Relaxed structures from a DFT study of an adlayer of hfac on Ir(211)

They can include metastable forms and reference structures, such as a clean host or a free molecule. Learned potentials proposed many of the starting structures, and made any amorphous part.

A slab (C15F18H3Ir120O6), relaxed in rev-vdW-DF2 with the first 60 atoms held:
162
Lattice="13.643 0 0 -2.7286 13.3674 0 0 0 30" pbc="T T F"
Ir 6.822 0 6
Ir -0.273 1.337 6
Ir 6.276 2.674 6
Ir -0.819 4.01 6
Ir 5.73 5.347 6
Ir -1.364 6.684 6
Ir 5.184 8.02 6
Ir -1.91 9.357 6
Ir 4.639 10.694 6
Ir -2.456 12.031 6
Ir 2.183 0.446 6.788
Ir 8.732 1.782 6.788
Ir 1.637 3.119 6.788
Ir 8.186 4.456 6.788
Ir 1.091 5.792 6.788
Ir 7.64 7.129 6.788
Ir 0.546 8.466 6.788
Ir 7.094 9.803 6.788
Ir 0 11.139 6.788
Ir 6.549 12.476 6.788
Ir 11.187 0.891 7.575
Ir 4.093 2.228 7.575
Ir 10.642 3.565 7.575
Ir 3.547 4.901 7.575
Ir 10.096 6.238 7.575
Ir 3.002 7.575 7.575
Ir 9.55 8.912 7.575
Ir 2.456 10.248 7.575
Ir 9.004 11.585 7.575
Ir 1.91 12.922 7.575
Ir 0 0 8.363
Ir 6.549 1.337 8.363
Ir -0.546 2.674 8.363
Ir 6.003 4.01 8.363
Ir -1.091 5.347 8.363
Ir 5.457 6.684 8.363
Ir -1.637 8.02 8.363
Ir 4.912 9.357 8.363
Ir -2.183 10.694 8.363
Ir 4.366 12.031 8.363
Ir 9.004 0.446 9.151
Ir 1.91 1.782 9.151
Ir 8.459 3.119 9.151
Ir 1.364 4.456 9.151
Ir 7.913 5.792 9.151
Ir 0.819 7.129 9.151
Ir 7.367 8.466 9.151
Ir 0.273 9.803 9.151
Ir 6.822 11.139 9.151
Ir -0.273 12.476 9.151
Ir 4.366 0.891 9.938
Ir 10.914 2.228 9.938
Ir 3.82 3.565 9.938
Ir 10.369 4.901 9.938
Ir 3.274 6.238 9.938
Ir 9.823 7.575 9.938
Ir 2.729 8.912 9.938
Ir 9.277 10.248 9.938
Ir 2.183 11.585 9.938
Ir 8.732 12.922 9.938
Ir 6.79 0.001 10.718
Ir 13.343 1.331 10.719
Ir 6.248 2.668 10.718
Ir 12.792 4.004 10.718
Ir 5.699 5.339 10.72
Ir 12.25 6.676 10.717
Ir 5.161 8.012 10.717
Ir 11.707 9.349 10.714
Ir 4.614 10.688 10.712
Ir 11.151 12.024 10.714
Ir 7.077 9.798 11.445
Ir 2.147 0.433 11.463
Ir 8.709 1.783 11.457
Ir 1.605 3.114 11.459
Ir 8.155 4.45 11.455
Ir 1.058 5.789 11.457
Ir 7.617 7.119 11.453
Ir 0.526 8.458 11.451
Ir -0.037 11.128 11.455
Ir 6.516 12.47 11.464
Ir 11.192 0.906 12.289
Ir 4.093 2.233 12.263
Ir 10.637 3.569 12.337
Ir 3.545 4.937 12.301
Ir 10.102 6.234 12.304
Ir 3.008 7.582 12.302
Ir 9.555 8.914 12.266
Ir 2.464 10.245 12.264
Ir 9.018 11.584 12.321
Ir 1.925 12.896 12.296
Ir 6.554 1.335 13.149
Ir -0.541 2.678 13.113
Ir 5.99 4.005 13.137
Ir -1.09 5.346 13.124
Ir 5.47 6.695 13.142
Ir -1.619 8.026 13.122
Ir 4.925 9.372 13.112
Ir -2.178 10.701 13.115
Ir 4.369 12.027 13.109
Ir 10.91 13.363 13.119
Ir 8.96 0.437 13.762
Ir 1.881 1.775 13.784
Ir 8.409 3.119 13.778
Ir 1.347 4.446 13.777
Ir 7.862 5.764 13.766
Ir 0.776 7.104 13.766
Ir 7.32 8.467 13.754
Ir 0.237 9.804 13.761
Ir 6.837 11.133 13.774
Ir -0.262 12.472 13.787
Ir 4.263 0.901 14.505
Ir 3.724 3.518 14.503
Ir 10.843 2.218 14.613
Ir 10.292 4.896 14.553
Ir 3.208 6.212 14.555
Ir 9.748 7.568 14.553
Ir 2.671 8.902 14.558
Ir 9.19 10.209 14.568
Ir 2.098 11.572 14.58
Ir 8.676 12.911 14.556
O 0.098 1.219 16.426
C 10.232 8.476 16.401
C 3.199 9.814 16.392
O 9.815 9.764 16.421
O 2.766 11.099 16.412
F 5.442 10.628 16.549
O 8.406 13.294 16.487
C 10.698 1.201 16.565
C 11.598 2.337 16.625
O 10.078 5.15 16.604
O 3.025 6.452 16.609
C 9.205 7.407 16.596
C 2.195 8.732 16.612
F -1.181 9.291 16.64
C 13.065 2.179 16.744
F -0.195 4.559 16.748
F 8.45 0.427 16.8
F 12.176 7.127 16.796
F 5.149 8.472 16.804
H 8.244 7.828 16.922
H 1.236 9.137 16.961
C 4.594 9.694 17.017
H 11.193 3.225 17.118
C 11.609 8.327 17.053
C 9.49 6.105 17.174
C 2.508 7.432 17.198
C 9.361 1.287 17.314
F 8.823 2.528 17.285
F 1.446 3.287 17.435
C 0.114 3.412 17.412
F 7.671 5.294 18.435
F 11.496 8.441 18.399
F 4.506 9.863 18.359
F 9.548 0.952 18.611
C 8.929 5.784 18.571
F -0.327 3.549 18.686
F 0.78 6.734 18.651
C 2.068 7.163 18.652
F 9.678 4.868 19.203
F 2.828 6.225 19.23
F 8.862 6.893 19.334
F 2.127 8.29 19.388

A slab (C15F18H3Ir120O6), relaxed in rev-vdW-DF2 with the first 60 atoms held:
162
Lattice="13.643 0 0 -2.7286 13.3674 0 0 0 30" pbc="T T F"
Ir 6.822 0 6
Ir -0.273 1.337 6
Ir 6.276 2.674 6
Ir -0.819 4.01 6
Ir 5.73 5.347 6
Ir -1.364 6.684 6
Ir 5.184 8.02 6
Ir -1.91 9.357 6
Ir 4.639 10.694 6
Ir -2.456 12.031 6
Ir 2.183 0.446 6.788
Ir 8.732 1.782 6.788
Ir 1.637 3.119 6.788
Ir 8.186 4.456 6.788
Ir 1.091 5.792 6.788
Ir 7.64 7.129 6.788
Ir 0.546 8.466 6.788
Ir 7.094 9.803 6.788
Ir 0 11.139 6.788
Ir 6.549 12.476 6.788
Ir 11.187 0.891 7.575
Ir 4.093 2.228 7.575
Ir 10.642 3.565 7.575
Ir 3.547 4.901 7.575
Ir 10.096 6.238 7.575
Ir 3.002 7.575 7.575
Ir 9.55 8.912 7.575
Ir 2.456 10.248 7.575
Ir 9.004 11.585 7.575
Ir 1.91 12.922 7.575
Ir 0 0 8.363
Ir 6.549 1.337 8.363
Ir -0.546 2.674 8.363
Ir 6.003 4.01 8.363
Ir -1.091 5.347 8.363
Ir 5.457 6.684 8.363
Ir -1.637 8.02 8.363
Ir 4.912 9.357 8.363
Ir -2.183 10.694 8.363
Ir 4.366 12.031 8.363
Ir 9.004 0.446 9.151
Ir 1.91 1.782 9.151
Ir 8.459 3.119 9.151
Ir 1.364 4.456 9.151
Ir 7.913 5.792 9.151
Ir 0.819 7.129 9.151
Ir 7.367 8.466 9.151
Ir 0.273 9.803 9.151
Ir 6.822 11.139 9.151
Ir -0.273 12.476 9.151
Ir 4.366 0.891 9.938
Ir 10.914 2.228 9.938
Ir 3.82 3.565 9.938
Ir 10.369 4.901 9.938
Ir 3.274 6.238 9.938
Ir 9.823 7.575 9.938
Ir 2.729 8.912 9.938
Ir 9.277 10.248 9.938
Ir 2.183 11.585 9.938
Ir 8.732 12.922 9.938
Ir 6.79 0.001 10.718
Ir 13.343 1.331 10.719
Ir 6.248 2.668 10.718
Ir 12.792 4.004 10.718
Ir 5.699 5.339 10.72
Ir 12.25 6.676 10.717
Ir 5.161 8.012 10.717
Ir 11.707 9.349 10.714
Ir 4.614 10.688 10.712
Ir 11.151 12.024 10.714
Ir 7.077 9.798 11.445
Ir 2.147 0.433 11.463
Ir 8.709 1.783 11.457
Ir 1.605 3.114 11.459
Ir 8.155 4.45 11.456
Ir 1.058 5.79 11.457
Ir 7.617 7.119 11.453
Ir 0.526 8.458 11.451
Ir -0.037 11.128 11.455
Ir 6.516 12.47 11.464
Ir 11.192 0.906 12.289
Ir 4.093 2.233 12.263
Ir 10.637 3.569 12.337
Ir 3.545 4.937 12.301
Ir 10.101 6.234 12.304
Ir 3.008 7.582 12.302
Ir 9.555 8.913 12.266
Ir 2.464 10.245 12.264
Ir 9.018 11.584 12.321
Ir 1.925 12.896 12.295
Ir 6.554 1.335 13.149
Ir -0.541 2.678 13.112
Ir 5.99 4.005 13.137
Ir -1.09 5.346 13.123
Ir 5.47 6.695 13.143
Ir -1.619 8.026 13.122
Ir 4.926 9.372 13.112
Ir -2.178 10.701 13.115
Ir 4.369 12.027 13.109
Ir 10.91 13.363 13.119
Ir 8.96 0.438 13.762
Ir 1.881 1.775 13.784
Ir 8.409 3.119 13.778
Ir 1.347 4.447 13.777
Ir 7.862 5.764 13.766
Ir 0.776 7.104 13.766
Ir 7.32 8.467 13.755
Ir 0.237 9.804 13.761
Ir 6.837 11.133 13.774
Ir -0.262 12.472 13.787
Ir 4.263 0.901 14.504
Ir 3.724 3.519 14.503
Ir 10.844 2.217 14.613
Ir 10.292 4.896 14.553
Ir 3.207 6.212 14.556
Ir 9.749 7.568 14.554
Ir 2.671 8.903 14.557
Ir 9.19 10.208 14.568
Ir 2.098 11.573 14.58
Ir 8.676 12.911 14.556
O 0.101 1.214 16.422
C 10.236 8.478 16.401
C 3.2 9.816 16.391
O 9.817 9.765 16.421
O 2.767 11.101 16.411
O 8.406 13.293 16.487
C 10.701 1.201 16.566
C 11.603 2.335 16.623
O 10.086 5.15 16.604
O 3.026 6.454 16.61
C 9.212 7.407 16.598
C 2.196 8.733 16.611
F -1.177 9.297 16.631
F 5.441 10.632 16.555
C 13.07 2.175 16.74
F 8.451 0.434 16.802
F -0.201 4.556 16.755
F 12.183 7.133 16.801
F 5.151 8.474 16.799
H 8.251 7.825 16.927
H 1.237 9.139 16.96
C 4.594 9.694 17.017
H 11.201 3.225 17.116
C 11.615 8.334 17.052
C 9.503 6.106 17.177
C 2.51 7.435 17.198
C 9.365 1.29 17.316
F 8.831 2.533 17.289
F 1.453 3.288 17.419
C 0.12 3.407 17.409
F 11.504 8.457 18.397
F 4.503 9.855 18.36
F 7.692 5.311 18.461
F 9.552 0.953 18.613
C 8.957 5.789 18.581
F -0.31 3.533 18.688
F 0.822 6.66 18.661
C 2.08 7.168 18.656
F 9.706 4.866 19.203
F 2.896 6.289 19.253
F 8.91 6.898 19.345
F 2.068 8.309 19.371

A slab (C20F24H4Ir120O8), relaxed in rev-vdW-DF2 with the first 60 atoms held:
176
Lattice="13.643 0 0 -2.7286 13.3674 0 0 0 30" pbc="T T F"
Ir 6.822 0 6
Ir -0.273 1.337 6
Ir 6.276 2.674 6
Ir -0.819 4.01 6
Ir 5.73 5.347 6
Ir -1.364 6.684 6
Ir 5.184 8.02 6
Ir -1.91 9.357 6
Ir 4.639 10.694 6
Ir -2.456 12.031 6
Ir 2.183 0.446 6.788
Ir 8.732 1.782 6.788
Ir 1.637 3.119 6.788
Ir 8.186 4.456 6.788
Ir 1.091 5.792 6.788
Ir 7.64 7.129 6.788
Ir 0.546 8.466 6.788
Ir 7.094 9.803 6.788
Ir 0 11.139 6.788
Ir 6.549 12.476 6.788
Ir 11.187 0.891 7.575
Ir 4.093 2.228 7.575
Ir 10.642 3.565 7.575
Ir 3.547 4.901 7.575
Ir 10.096 6.238 7.575
Ir 3.002 7.575 7.575
Ir 9.55 8.912 7.575
Ir 2.456 10.248 7.575
Ir 9.004 11.585 7.575
Ir 1.91 12.922 7.575
Ir 0 0 8.363
Ir 6.549 1.337 8.363
Ir -0.546 2.674 8.363
Ir 6.003 4.01 8.363
Ir -1.091 5.347 8.363
Ir 5.457 6.684 8.363
Ir -1.637 8.02 8.363
Ir 4.912 9.357 8.363
Ir -2.183 10.694 8.363
Ir 4.366 12.031 8.363
Ir 9.004 0.446 9.151
Ir 1.91 1.782 9.151
Ir 8.459 3.119 9.151
Ir 1.364 4.456 9.151
Ir 7.913 5.792 9.151
Ir 0.819 7.129 9.151
Ir 7.367 8.466 9.151
Ir 0.273 9.803 9.151
Ir 6.822 11.139 9.151
Ir -0.273 12.476 9.151
Ir 4.366 0.891 9.938
Ir 10.914 2.228 9.938
Ir 3.82 3.565 9.938
Ir 10.369 4.901 9.938
Ir 3.274 6.238 9.938
Ir 9.823 7.575 9.938
Ir 2.729 8.912 9.938
Ir 9.277 10.248 9.938
Ir 2.183 11.585 9.938
Ir 8.732 12.922 9.938
Ir 13.341 1.332 10.714
Ir 6.248 2.663 10.719
Ir 12.791 4.006 10.713
Ir 5.695 5.341 10.716
Ir 12.253 6.676 10.714
Ir 5.159 8.01 10.711
Ir 11.71 9.347 10.71
Ir 4.608 10.691 10.716
Ir 11.152 12.025 10.709
Ir 4.063 13.365 10.721
Ir 7.069 9.796 11.445
Ir 2.156 0.433 11.459
Ir 8.713 1.784 11.458
Ir 1.604 3.113 11.456
Ir 8.149 4.447 11.462
Ir 1.064 5.79 11.454
Ir 7.617 7.116 11.453
Ir 0.534 8.461 11.451
Ir -0.028 11.128 11.455
Ir 6.514 12.473 11.465
Ir 11.189 0.908 12.29
Ir 4.09 2.237 12.27
Ir 10.638 3.574 12.335
Ir 3.557 4.91 12.327
Ir 10.105 6.236 12.303
Ir 3.011 7.562 12.294
Ir 9.556 8.912 12.261
Ir 2.462 10.27 12.31
Ir 9.02 11.58 12.313
Ir 1.918 12.913 12.331
Ir 0.004 0.002 13.109
Ir 6.559 1.34 13.141
Ir 13.093 2.686 13.097
Ir 5.998 4.004 13.116
Ir -1.082 5.345 13.118
Ir 5.479 6.69 13.137
Ir -1.616 8.025 13.119
Ir 4.928 9.365 13.092
Ir -2.183 10.692 13.107
Ir 4.369 12.033 13.117
Ir 7.325 8.466 13.749
Ir 8.963 0.443 13.77
Ir 1.848 1.788 13.755
Ir 8.43 3.11 13.787
Ir 1.359 4.457 13.775
Ir 7.873 5.763 13.768
Ir 0.772 7.111 13.764
Ir 0.236 9.798 13.765
Ir 6.843 11.14 13.772
Ir -0.297 12.432 13.753
Ir 2.706 8.88 14.532
Ir 8.658 12.899 14.544
Ir 4.244 0.9 14.57
Ir 10.876 2.219 14.633
Ir 3.726 3.538 14.559
Ir 10.303 4.895 14.555
Ir 3.195 6.234 14.554
Ir 9.754 7.569 14.553
Ir 9.192 10.206 14.561
Ir 2.149 11.584 14.661
O 3.448 10.991 16.186
O 0.385 1.522 16.328
C 3.597 9.671 16.262
C 10.235 8.489 16.4
O 9.807 9.773 16.419
C 3.381 0.818 16.507
C 4.491 1.79 16.5
O 4.189 3.109 16.453
O 8.884 13.332 16.462
C 11.038 1.182 16.584
H 2.407 1.317 16.632
C 11.8 2.417 16.58
O 10.09 5.152 16.606
O 3 6.462 16.611
C 9.217 7.411 16.597
F 5.379 8.059 16.593
C 2.402 8.809 16.628
F -1.175 9.312 16.631
F 5.921 10.177 16.582
O 1.093 11.809 16.633
F 6.787 2.248 16.747
C -0.379 2.406 16.685
F -0.11 4.787 16.718
F 12.177 7.151 16.811
H 8.252 7.825 16.922
C 4.95 9.306 16.91
F 8.885 0.256 17.031
H 11.321 3.249 17.103
C 11.613 8.354 17.054
H 1.59 9.399 17.07
C 0.63 12.859 17.105
C 9.505 6.109 17.176
C 2.554 7.486 17.193
F 6.1 0.245 17.329
C 5.77 1.554 17.288
C 0.195 3.66 17.414
C 9.812 1.118 17.497
F 1.525 3.592 17.547
F 9.24 2.329 17.664
F -1.489 12.396 18.034
F 4.817 9.345 18.261
F 7.756 5.156 18.44
F 11.496 8.486 18.398
C -0.218 12.68 18.393
F 5.614 1.975 18.567
F -0.355 3.777 18.646
C 8.952 5.78 18.576
F 0.779 6.855 18.629
C 2.077 7.249 18.643
F 10.197 0.678 18.72
F 2.505 0.443 19.127
F 0.253 11.677 19.147
F 9.784 4.968 19.246
F 2.803 6.297 19.244
F 8.761 6.9 19.299
F 2.155 8.382 19.37

A slab (C20F24H4Ir120O8), relaxed in rev-vdW-DF2 with the first 60 atoms held:
176
Lattice="13.643 0 0 -2.7286 13.3674 0 0 0 30" pbc="T T F"
Ir 6.822 0 6
Ir -0.273 1.337 6
Ir 6.276 2.674 6
Ir -0.819 4.01 6
Ir 5.73 5.347 6
Ir -1.364 6.684 6
Ir 5.184 8.02 6
Ir -1.91 9.357 6
Ir 4.639 10.694 6
Ir -2.456 12.031 6
Ir 2.183 0.446 6.788
Ir 8.732 1.782 6.788
Ir 1.637 3.119 6.788
Ir 8.186 4.456 6.788
Ir 1.091 5.792 6.788
Ir 7.64 7.129 6.788
Ir 0.546 8.466 6.788
Ir 7.094 9.803 6.788
Ir 0 11.139 6.788
Ir 6.549 12.476 6.788
Ir 11.187 0.891 7.575
Ir 4.093 2.228 7.575
Ir 10.642 3.565 7.575
Ir 3.547 4.901 7.575
Ir 10.096 6.238 7.575
Ir 3.002 7.575 7.575
Ir 9.55 8.912 7.575
Ir 2.456 10.248 7.575
Ir 9.004 11.585 7.575
Ir 1.91 12.922 7.575
Ir 0 0 8.363
Ir 6.549 1.337 8.363
Ir -0.546 2.674 8.363
Ir 6.003 4.01 8.363
Ir -1.091 5.347 8.363
Ir 5.457 6.684 8.363
Ir -1.637 8.02 8.363
Ir 4.912 9.357 8.363
Ir -2.183 10.694 8.363
Ir 4.366 12.031 8.363
Ir 9.004 0.446 9.151
Ir 1.91 1.782 9.151
Ir 8.459 3.119 9.151
Ir 1.364 4.456 9.151
Ir 7.913 5.792 9.151
Ir 0.819 7.129 9.151
Ir 7.367 8.466 9.151
Ir 0.273 9.803 9.151
Ir 6.822 11.139 9.151
Ir -0.273 12.476 9.151
Ir 4.366 0.891 9.938
Ir 10.914 2.228 9.938
Ir 3.82 3.565 9.938
Ir 10.369 4.901 9.938
Ir 3.274 6.238 9.938
Ir 9.823 7.575 9.938
Ir 2.729 8.912 9.938
Ir 9.277 10.248 9.938
Ir 2.183 11.585 9.938
Ir 8.732 12.922 9.938
Ir 6.791 0.001 10.723
Ir 13.346 1.33 10.717
Ir 6.25 2.663 10.718
Ir 12.792 4.004 10.715
Ir 5.695 5.343 10.716
Ir 12.251 6.675 10.716
Ir 5.161 8.012 10.715
Ir 11.711 9.348 10.709
Ir 4.613 10.69 10.71
Ir 11.153 12.026 10.714
Ir 0.531 8.456 11.445
Ir 7.074 9.797 11.444
Ir 2.16 0.417 11.487
Ir 8.718 1.786 11.455
Ir 1.61 3.109 11.459
Ir 8.147 4.448 11.461
Ir 1.065 5.788 11.451
Ir 7.616 7.118 11.453
Ir -0.04 11.143 11.485
Ir 6.514 12.472 11.467
Ir 11.191 0.907 12.291
Ir 4.095 2.233 12.276
Ir 10.636 3.572 12.336
Ir 3.553 4.919 12.319
Ir 10.101 6.234 12.302
Ir 3.012 7.575 12.296
Ir 9.553 8.912 12.263
Ir 2.462 10.25 12.263
Ir 9.018 11.584 12.318
Ir 1.92 12.918 12.33
Ir 13.64 0.001 13.114
Ir 6.56 1.34 13.149
Ir -0.549 2.687 13.113
Ir 5.989 4.005 13.119
Ir -1.081 5.342 13.123
Ir 5.476 6.695 13.141
Ir -1.619 8.018 13.121
Ir 4.927 9.371 13.106
Ir 11.452 10.682 13.094
Ir 4.372 12.031 13.11
Ir 1.849 1.812 13.749
Ir 8.961 0.441 13.766
Ir 8.419 3.118 13.783
Ir 1.356 4.453 13.773
Ir 7.867 5.767 13.766
Ir 0.772 7.109 13.76
Ir 7.321 8.468 13.754
Ir 0.244 9.774 13.754
Ir 6.84 11.136 13.774
Ir -0.277 12.425 13.851
Ir 3.211 6.239 14.547
Ir 4.251 0.9 14.583
Ir 10.85 2.218 14.622
Ir 3.764 3.562 14.557
Ir 10.295 4.898 14.554
Ir 9.749 7.569 14.553
Ir 2.678 8.889 14.562
Ir 9.192 10.209 14.566
Ir 2.172 11.527 14.561
Ir 8.679 12.908 14.552
O -0.694 12.215 15.957
H 2.117 1.542 16.125
C 3.045 0.945 16.321
C 10.22 8.481 16.404
C 3.198 9.785 16.413
O 9.802 9.769 16.424
O 2.763 11.067 16.425
O 4.006 3.143 16.488
F 5.442 10.593 16.55
O 8.537 13.302 16.494
C 10.762 1.183 16.571
O 0.115 1.338 16.583
C 4.168 1.803 16.618
C 11.587 2.374 16.644
O 10.062 5.153 16.603
O 3.019 6.427 16.602
C 9.192 7.412 16.593
C 2.193 8.704 16.616
F -1.189 9.289 16.637
F -0.242 4.664 16.741
F 8.53 0.37 16.79
C 13.038 2.29 16.832
F 12.154 7.13 16.83
F 5.143 8.442 16.844
C -0.21 13.026 16.771
H 8.229 7.832 16.913
H 1.229 9.104 16.958
C 4.593 9.67 17.038
H 11.117 3.236 17.124
C 11.593 8.337 17.064
C 9.469 6.107 17.169
C 2.506 7.401 17.199
C 9.438 1.214 17.334
F 6.397 2.077 17.312
F 8.916 2.458 17.369
C 0.011 3.563 17.494
C 5.243 1.474 17.638
F 1.339 3.451 17.639
F 5.451 0.144 17.734
C -0.41 12.656 18.259
F 7.647 5.253 18.398
F 11.476 8.477 18.408
F 4.507 9.865 18.375
F -1.63 12.138 18.453
F 9.641 0.817 18.612
C 8.888 5.777 18.557
F 0.511 11.734 18.618
F -0.539 3.763 18.715
F 0.764 6.786 18.671
C 2.077 7.134 18.656
F 4.877 1.927 18.861
F 2.463 0.372 19.041
F 9.65 4.884 19.206
F 2.787 6.146 19.208
F 8.779 6.887 19.314
F 2.215 8.247 19.404

A slab (C20F24H4Ir120O8), relaxed in rev-vdW-DF2 with the first 60 atoms held:
176
Lattice="13.643 0 0 -2.7286 13.3674 0 0 0 30" pbc="T T F"
Ir 6.822 0 6
Ir -0.273 1.337 6
Ir 6.276 2.674 6
Ir -0.819 4.01 6
Ir 5.73 5.347 6
Ir -1.364 6.684 6
Ir 5.184 8.02 6
Ir -1.91 9.357 6
Ir 4.639 10.694 6
Ir -2.456 12.031 6
Ir 2.183 0.446 6.788
Ir 8.732 1.782 6.788
Ir 1.637 3.119 6.788
Ir 8.186 4.456 6.788
Ir 1.091 5.792 6.788
Ir 7.64 7.129 6.788
Ir 0.546 8.466 6.788
Ir 7.094 9.803 6.788
Ir 0 11.139 6.788
Ir 6.549 12.476 6.788
Ir 11.187 0.891 7.575
Ir 4.093 2.228 7.575
Ir 10.642 3.565 7.575
Ir 3.547 4.901 7.575
Ir 10.096 6.238 7.575
Ir 3.002 7.575 7.575
Ir 9.55 8.912 7.575
Ir 2.456 10.248 7.575
Ir 9.004 11.585 7.575
Ir 1.91 12.922 7.575
Ir 0 0 8.363
Ir 6.549 1.337 8.363
Ir -0.546 2.674 8.363
Ir 6.003 4.01 8.363
Ir -1.091 5.347 8.363
Ir 5.457 6.684 8.363
Ir -1.637 8.02 8.363
Ir 4.912 9.357 8.363
Ir -2.183 10.694 8.363
Ir 4.366 12.031 8.363
Ir 9.004 0.446 9.151
Ir 1.91 1.782 9.151
Ir 8.459 3.119 9.151
Ir 1.364 4.456 9.151
Ir 7.913 5.792 9.151
Ir 0.819 7.129 9.151
Ir 7.367 8.466 9.151
Ir 0.273 9.803 9.151
Ir 6.822 11.139 9.151
Ir -0.273 12.476 9.151
Ir 4.366 0.891 9.938
Ir 10.914 2.228 9.938
Ir 3.82 3.565 9.938
Ir 10.369 4.901 9.938
Ir 3.274 6.238 9.938
Ir 9.823 7.575 9.938
Ir 2.729 8.912 9.938
Ir 9.277 10.248 9.938
Ir 2.183 11.585 9.938
Ir 8.732 12.922 9.938
Ir 13.341 1.332 10.714
Ir 6.248 2.663 10.719
Ir 12.791 4.006 10.713
Ir 5.695 5.341 10.716
Ir 12.253 6.676 10.714
Ir 5.159 8.01 10.711
Ir 11.71 9.347 10.71
Ir 4.608 10.691 10.716
Ir 11.152 12.025 10.709
Ir 4.063 13.365 10.721
Ir 7.069 9.796 11.445
Ir 2.156 0.433 11.459
Ir 8.713 1.784 11.457
Ir 1.604 3.113 11.456
Ir 8.149 4.447 11.462
Ir 1.064 5.79 11.454
Ir 7.617 7.116 11.453
Ir 0.534 8.461 11.451
Ir -0.028 11.127 11.455
Ir 6.515 12.473 11.465
Ir 11.189 0.908 12.291
Ir 4.09 2.237 12.27
Ir 10.638 3.574 12.335
Ir 3.557 4.909 12.327
Ir 10.105 6.236 12.303
Ir 3.01 7.561 12.294
Ir 9.556 8.912 12.261
Ir 2.462 10.27 12.31
Ir 9.02 11.58 12.313
Ir 1.918 12.913 12.331
Ir 0.004 0.002 13.109
Ir 6.559 1.339 13.141
Ir 13.093 2.686 13.097
Ir 5.999 4.004 13.116
Ir -1.082 5.345 13.119
Ir 5.479 6.69 13.137
Ir -1.616 8.025 13.119
Ir 4.928 9.365 13.092
Ir -2.183 10.692 13.107
Ir 4.369 12.033 13.117
Ir 7.325 8.466 13.749
Ir 8.963 0.443 13.77
Ir 1.848 1.788 13.755
Ir 8.43 3.11 13.787
Ir 1.359 4.457 13.775
Ir 7.873 5.763 13.768
Ir 0.772 7.111 13.764
Ir 0.236 9.798 13.765
Ir 6.843 11.14 13.772
Ir -0.297 12.432 13.753
Ir 2.706 8.88 14.532
Ir 8.658 12.899 14.544
Ir 4.244 0.899 14.57
Ir 10.876 2.219 14.633
Ir 3.727 3.538 14.559
Ir 10.303 4.895 14.555
Ir 3.196 6.234 14.554
Ir 9.754 7.569 14.553
Ir 9.192 10.206 14.561
Ir 2.149 11.584 14.661
O 3.449 10.991 16.185
O 0.386 1.524 16.324
C 3.597 9.67 16.262
C 10.235 8.489 16.4
O 9.806 9.773 16.419
C 3.383 0.817 16.508
C 4.493 1.789 16.5
O 4.189 3.108 16.453
O 8.887 13.332 16.462
C 11.039 1.181 16.584
H 2.409 1.315 16.635
C 11.801 2.417 16.58
O 10.09 5.152 16.606
O 3 6.461 16.611
C 9.216 7.411 16.597
F 5.379 8.058 16.593
C 2.402 8.809 16.628
F -1.176 9.314 16.631
F 5.922 10.176 16.582
O 1.095 11.808 16.633
F 6.79 2.247 16.74
C -0.379 2.407 16.684
F -0.111 4.788 16.723
F 12.178 7.152 16.809
H 8.252 7.825 16.922
C 4.95 9.305 16.91
F 8.887 0.252 17.031
H 11.321 3.248 17.104
C 11.613 8.355 17.053
H 1.59 9.399 17.071
C 0.634 12.857 17.107
C 9.504 6.109 17.176
C 2.554 7.486 17.193
F 6.103 0.245 17.328
C 5.773 1.554 17.285
C 0.195 3.66 17.415
C 9.814 1.116 17.498
F 1.525 3.592 17.546
F 9.24 2.325 17.666
F -1.49 12.436 18.045
F 4.817 9.345 18.261
F 7.75 5.162 18.436
F 11.496 8.485 18.398
C -0.208 12.681 18.398
F 5.622 1.979 18.563
F -0.353 3.773 18.649
C 8.949 5.779 18.574
F 0.775 6.866 18.628
C 2.076 7.249 18.643
F 10.2 0.676 18.72
F 2.551 0.433 19.148
F 0.241 11.655 19.134
F 9.776 4.962 19.244
F 2.794 6.29 19.242
F 8.762 6.899 19.3
F 2.163 8.379 19.372
